Relaxed structures: Zn0.1875Cd0.8125S/In0.1875Al0.8125As on InP(110)

Each layer is strained to the substrate's lattice, and an alloy is one quasirandom cell.

A superlattice of the two layers (Al26As32Cd26In6S32Zn6), relaxed in r2SCAN:
128
Lattice="8.3226 0 0 0 11.77 0 0 0 32.0161" pbc="T T T"
Zn 0 5.866 0.84
Cd 4.161 11.727 0.795
S 2.081 4.488 0.852
S 6.242 4.488 0.852
Zn 4.161 5.881 0.85
S 1.96 10.272 0.871
S 6.363 10.272 0.871
Zn 0 11.748 0.854
S 0 1.238 2.846
Cd 2.059 2.769 2.804
Cd 6.264 2.769 2.804
S 0 7.09 2.845
Cd 2.065 8.59 2.835
Cd 6.257 8.59 2.835
S 4.161 1.334 2.938
S 4.161 7.117 2.853
S 2.072 4.212 4.897
S 6.25 4.212 4.897
S 2.084 10.074 4.904
S 6.239 10.074 4.904
Cd 0 11.559 4.949
Cd 0 5.669 4.952
Cd 4.161 5.666 4.954
Cd 4.161 11.564 4.958
S 0 1.245 7.045
S 4.161 1.338 6.977
Cd 2.057 2.776 6.995
Cd 6.266 2.776 6.995
S 4.161 7.126 7.048
Cd 2.063 8.597 6.982
Cd 6.26 8.597 6.982
S 0 7.094 7.052
S 2.081 4.469 8.918
S 6.242 4.469 8.918
Zn 0 5.704 8.943
Zn 4.161 5.715 8.926
S 1.956 10.246 8.925
S 6.367 10.246 8.925
Zn 0 11.594 8.92
Cd 4.161 11.562 8.993
S 0 1.266 10.774
S 0 7.071 10.841
S 4.161 7.122 10.8
Cd 2.056 2.792 10.854
Cd 6.266 2.792 10.854
Cd 2.057 8.581 10.861
Cd 6.266 8.581 10.861
S 4.161 1.355 10.995
Cd 4.161 5.679 12.913
S 2.08 10.098 12.901
S 6.243 10.098 12.901
Cd 0 11.558 12.859
S 2.081 4.217 12.955
S 6.242 4.217 12.955
Cd 0 5.677 12.982
Cd 4.161 11.547 12.996
S 0 1.298 14.926
S 4.161 7.235 14.942
S 0 7.275 14.979
S 4.161 1.232 15.132
Cd 2.08 2.798 15.07
Cd 6.242 2.798 15.07
Cd 2.098 8.778 15.089
Cd 6.224 8.778 15.089
In 0 0.031 17.14
Al 4.161 0.078 17.125
As 2.081 4.388 17.114
As 6.242 4.388 17.114
In 0 5.941 17.142
In 4.161 5.939 17.127
As 2.194 10.377 17.14
As 6.128 10.377 17.14
As 4.161 1.63 19.082
As 0 1.715 19.163
Al 2.098 3.072 19.158
Al 6.225 3.072 19.158
As 0 7.627 19.157
As 4.161 7.596 19.168
Al 2.097 9.005 19.157
Al 6.225 9.005 19.157
Al 0 0.159 21.075
Al 4.161 0.15 21.07
As 2.089 4.619 21.102
As 6.234 4.619 21.102
Al 4.161 6.037 21.079
Al 0 6.052 21.077
As 2.079 10.522 21.107
As 6.244 10.522 21.107
As 4.161 1.63 23.049
As 0 1.711 22.975
Al 2.094 3.069 23.042
Al 6.229 3.069 23.042
As 0 7.623 22.984
As 4.161 7.598 22.977
Al 2.095 9.002 23.054
Al 6.227 9.002 23.054
In 0 0.138 25.089
Al 4.161 0.147 25.054
As 2.08 4.416 25.088
As 6.243 4.416 25.088
In 0 6.029 25.081
In 4.161 6.027 25.093
As 2.183 10.399 25.088
As 6.14 10.399 25.088
As 4.161 1.613 27.055
Al 2.097 3.058 27.129
Al 6.225 3.058 27.129
Al 2.1 9.02 27.136
Al 6.223 9.02 27.136
As 0 1.701 27.204
As 0 7.648 27.158
As 4.161 7.608 27.198
Al 0 6.061 29.045
Al 0 0.176 29.129
Al 4.161 0.176 29.062
As 2.08 4.634 29.051
As 6.242 4.634 29.051
Al 4.161 6.062 29.108
As 2.08 10.517 29.113
As 6.242 10.517 29.113
As 4.161 1.764 30.94
Al 2.06 3.108 31.004
Al 6.263 3.108 31.004
As 0 7.491 31.037
Al 2.054 8.918 31.018
Al 6.268 8.918 31.018
As 0 1.669 31.089
As 4.161 7.543 31.079
